Relaxed structures: Pm-3m RuAl(100) on P63/mmc MgMoN2(10-12)

4 cells of RuAl(100) on 1 of MgMoN2(10-12), with [010] along [1-210]; the film is strained by −2.2% and −2.4% in the plane and +2.6% along its normal. The learned potential PET-MAD placed the film on the substrate, for up to three pairs of terminations. DFT then relaxed up to 6 Å on each side of the interface, with the rest of the substrate held and the rest of the film rigid, and the same atoms of each slab alone.

The interface (16 Al, 20 Mg, 20 Mo, 40 N and 16 Ru atoms), relaxed in r2SCAN+rVV10:
112
Lattice="2.9063 0 0 0 11.6483 0 0 0 48" pbc="T T F"
N 1.452 8.853 6.905
N 0 0.19 7.883
Mo 1.456 10.308 7.895
Mg 2.906 7.703 7.969
Mg 1.454 1.771 8.056
N 0.001 3.385 8.248
Mo 1.46 4.795 8.669
N 0 9.605 9.221
N 1.455 6.783 9.375
Mo 0.002 11.52 10.114
N 1.455 1.378 10.246
Mg 0.003 2.894 10.412
Mg 1.454 8.72 10.43
N 1.455 4.501 10.6
Mo 0.002 6.049 10.772
N 1.453 10.711 11.397
N 0.001 7.923 11.753
Mo 1.453 0.941 12.312
N 0 2.469 12.502
Mg 1.453 4.035 12.682
Mg 0 9.859 12.682
N 0 5.6 12.862
Mo 1.453 7.128 13.06
N 0 0.138 13.619
N 1.453 9.018 14.015
Mo 0 2.029 14.573
N 1.453 3.557 14.771
Mg 0 5.122 14.951
Mg 1.453 10.946 14.951
N 1.453 6.688 15.132
Mo 0 8.216 15.33
N 1.453 1.226 15.888
N 0 10.106 16.285
Mo 1.453 3.116 16.843
N 0 4.644 17.041
Mg 0 0.386 17.221
Mg 1.453 6.21 17.221
N 0 7.775 17.401
Mo 1.453 9.303 17.6
N 0 2.314 18.158
N 1.453 11.194 18.554
Mo 0 4.204 19.113
N 1.453 5.732 19.311
Mg 1.453 1.473 19.491
Mg 0 7.298 19.491
N 1.453 8.863 19.671
Mo 0 10.391 19.869
N 1.453 3.401 20.428
N 0 0.633 20.824
Mo 1.453 5.292 21.383
N 0 6.82 21.581
Mg 0 2.561 21.761
Mg 1.453 8.385 21.761
N 0 9.951 21.941
Mo 1.453 11.479 22.139
N 0 4.489 22.698
N 1.453 1.721 23.094
Mo 0 6.38 23.652
N 1.453 7.908 23.85
Mg 1.453 3.649 24.031
Mg 0 9.473 24.031
N 1.453 11.031 24.199
Mo 0 0.901 24.389
N 1.453 5.593 24.967
N 0 2.785 25.325
Mo 1.453 7.497 25.949
N 0 9.011 26.168
Mg 2.906 4.746 26.28
Mg 1.453 10.551 26.329
N 0 0.461 26.452
Mo 1.453 1.97 26.615
N 0 6.715 27.248
N 1.453 3.858 27.532
Mo 0 8.571 28.305
N 1.453 10.095 28.429
Mg 1.453 5.887 28.515
N 1.453 1.585 28.66
Mg 2.906 11.633 28.66
Mo 2.906 3.03 28.841
N 2.906 4.87 29.566
Ru 1.452 9.98 30.469
Ru 1.452 1.388 30.715
Ru 1.452 7.448 30.678
Ru 1.452 4.368 30.855
Al 2.905 11.506 32.097
Al 2.905 5.927 32.242
Al 2.905 2.725 32.277
Al 2.905 8.734 32.282
Ru 1.452 1.316 33.729
Ru 1.452 4.306 33.687
Ru 1.452 10.167 33.734
Ru 1.452 7.249 33.77
Al 2.905 2.845 35.243
Al 2.905 5.754 35.264
Al 2.905 8.69 35.276
Al 2.905 11.587 35.311
Ru 1.452 1.397 36.8
Ru 1.452 4.309 36.8
Ru 1.452 7.221 36.8
Ru 1.452 10.133 36.8
Al 2.906 2.853 38.287
Al 2.906 5.765 38.287
Al 2.906 8.677 38.287
Al 2.906 11.589 38.287
Ru 1.453 1.396 39.841
Ru 1.453 4.308 39.841
Ru 1.453 7.22 39.841
Ru 1.453 10.132 39.841
Al 0 2.855 41.172
Al 0 5.767 41.172
Al 0 8.679 41.172
Al 0 11.591 41.172

The strained slab of Pm-3m RuAl(100) alone (16 Al and 16 Ru atoms), relaxed in r2SCAN+rVV10:
32
Lattice="2.9063 0 0 0 11.6483 0 0 0 24" pbc="T T F"
Ru 1.449 1.568 6.802
Ru 1.449 4.148 6.802
Ru 1.449 7.392 6.802
Ru 1.449 9.972 6.802
Al 2.902 5.77 8.177
Al 2.902 11.594 8.177
Al 2.902 2.858 8.389
Al 2.902 8.682 8.389
Ru 1.449 1.366 9.774
Ru 1.449 4.351 9.774
Ru 1.449 7.19 9.774
Ru 1.449 10.175 9.774
Al 2.902 2.858 11.286
Al 2.902 5.77 11.325
Al 2.902 8.682 11.286
Al 2.902 11.594 11.325
Ru 1.449 1.402 12.812
Ru 1.449 4.314 12.812
Ru 1.449 7.226 12.812
Ru 1.449 10.138 12.812
Al 2.903 2.858 14.3
Al 2.903 5.77 14.3
Al 2.903 8.682 14.3
Al 2.903 11.594 14.3
Ru 1.449 1.401 15.854
Ru 1.449 4.313 15.854
Ru 1.449 7.225 15.854
Ru 1.449 10.137 15.854
Al 2.903 2.86 17.184
Al 2.903 5.772 17.184
Al 2.903 8.684 17.184
Al 2.903 11.596 17.184

The interface (16 Al, 20 Mg, 20 Mo, 40 N and 16 Ru atoms), relaxed in r2SCAN+rVV10:
112
Lattice="2.9063 0 0 0 11.6483 0 0 0 48" pbc="T T F"
N 1.452 8.853 6.949
N 0 0.19 7.927
Mo 1.456 10.308 7.939
Mg 2.906 7.703 8.013
Mg 1.454 1.771 8.099
N 0.001 3.385 8.291
Mo 1.46 4.795 8.712
N 0 9.605 9.264
N 1.455 6.783 9.418
Mo 0.002 11.52 10.157
N 1.455 1.378 10.289
Mg 0.003 2.894 10.455
Mg 1.454 8.72 10.473
N 1.455 4.501 10.643
Mo 0.002 6.049 10.816
N 1.453 10.711 11.44
N 0.001 7.923 11.796
Mo 1.453 0.941 12.356
N 0 2.469 12.545
Mg 1.453 4.035 12.725
Mg 0 9.859 12.725
N 0 5.6 12.905
Mo 1.453 7.128 13.103
N 0 0.138 13.662
N 1.453 9.018 14.058
Mo 0 2.029 14.617
N 1.453 3.557 14.815
Mg 0 5.122 14.995
Mg 1.453 10.946 14.995
N 1.453 6.688 15.175
Mo 0 8.216 15.373
N 1.453 1.226 15.932
N 0 10.106 16.328
Mo 1.453 3.116 16.886
N 0 4.644 17.084
Mg 0 0.386 17.265
Mg 1.453 6.21 17.265
N 0 7.775 17.445
Mo 1.453 9.303 17.643
N 0 2.314 18.201
N 1.453 11.194 18.598
Mo 0 4.204 19.156
N 1.453 5.732 19.354
Mg 1.453 1.473 19.534
Mg 0 7.298 19.534
N 1.453 8.863 19.715
Mo 0 10.391 19.913
N 1.453 3.401 20.471
N 0 0.633 20.867
Mo 1.453 5.292 21.426
N 0 6.82 21.624
Mg 0 2.561 21.804
Mg 1.453 8.385 21.804
N 0 9.951 21.984
Mo 1.453 11.479 22.183
N 0 4.489 22.741
N 1.453 1.721 23.137
Mo 0 6.38 23.696
N 1.453 7.908 23.894
Mg 1.453 3.649 24.074
Mg 0 9.473 24.074
N 1.453 11.033 24.255
Mo 0 0.904 24.445
N 1.453 5.585 25.002
N 0 2.785 25.389
Mo 1.453 7.483 25.975
N 0 9.006 26.218
Mg 0 4.733 26.298
Mg 1.453 10.543 26.387
N 0 0.462 26.521
Mo 1.453 1.986 26.694
N 0 6.678 27.247
N 1.453 3.886 27.6
Mo 0 8.53 28.28
Mg 1.453 5.828 28.484
N 1.453 10.079 28.585
Mg 0 11.641 28.624
N 1.453 1.552 28.781
Mo 0 3.091 28.891
N 0 5.119 29.797
Al 1.453 10.097 30.548
Al 1.453 1.438 30.73
Al 1.453 7.367 30.72
Al 1.453 4.334 30.799
Ru 0 11.572 32.006
Ru 2.906 5.802 32.137
Ru 0 8.752 32.091
Ru 0 2.848 32.159
Al 1.453 1.378 33.638
Al 1.453 7.267 33.64
Al 1.453 10.178 33.639
Al 1.453 4.34 33.674
Ru 0 2.873 35.164
Ru 0 5.807 35.158
Ru 0 8.719 35.16
Ru 0 11.615 35.167
Al 1.453 1.426 36.666
Al 1.453 4.338 36.666
Al 1.453 7.25 36.666
Al 1.453 10.162 36.666
Ru 0.001 2.882 38.181
Ru 0.001 5.794 38.181
Ru 0.001 8.706 38.181
Ru 0.001 11.618 38.181
Al 1.455 1.426 39.685
Al 1.455 4.338 39.685
Al 1.455 7.25 39.685
Al 1.455 10.162 39.685
Ru 0.002 2.883 41.137
Ru 0.002 5.795 41.137
Ru 0.002 8.707 41.137
Ru 0.002 11.619 41.137

The strained slab of Pm-3m RuAl(100) alone (16 Al and 16 Ru atoms), relaxed in r2SCAN+rVV10:
32
Lattice="2.9063 0 0 0 11.6483 0 0 0 24" pbc="T T F"
Al 1.451 1.404 6.814
Al 1.451 4.316 6.814
Al 1.451 7.228 6.814
Al 1.451 10.14 6.814
Ru 2.904 2.86 8.11
Ru 2.904 5.772 8.11
Ru 2.904 8.684 8.11
Ru 2.904 11.596 8.11
Al 1.451 1.404 9.67
Al 1.451 4.316 9.67
Al 1.451 7.228 9.67
Al 1.451 10.14 9.67
Ru 2.904 2.86 11.198
Ru 2.904 5.772 11.197
Ru 2.904 8.684 11.198
Ru 2.904 11.596 11.198
Al 1.451 1.404 12.703
Al 1.451 4.316 12.703
Al 1.451 7.228 12.703
Al 1.451 10.14 12.703
Ru 2.905 2.86 14.218
Ru 2.905 5.772 14.218
Ru 2.905 8.684 14.218
Ru 2.905 11.596 14.218
Al 1.453 1.404 15.722
Al 1.453 4.316 15.722
Al 1.453 7.228 15.722
Al 1.453 10.14 15.722
Ru 0 2.861 17.174
Ru 0 5.773 17.174
Ru 0 8.685 17.174
Ru 0 11.597 17.174
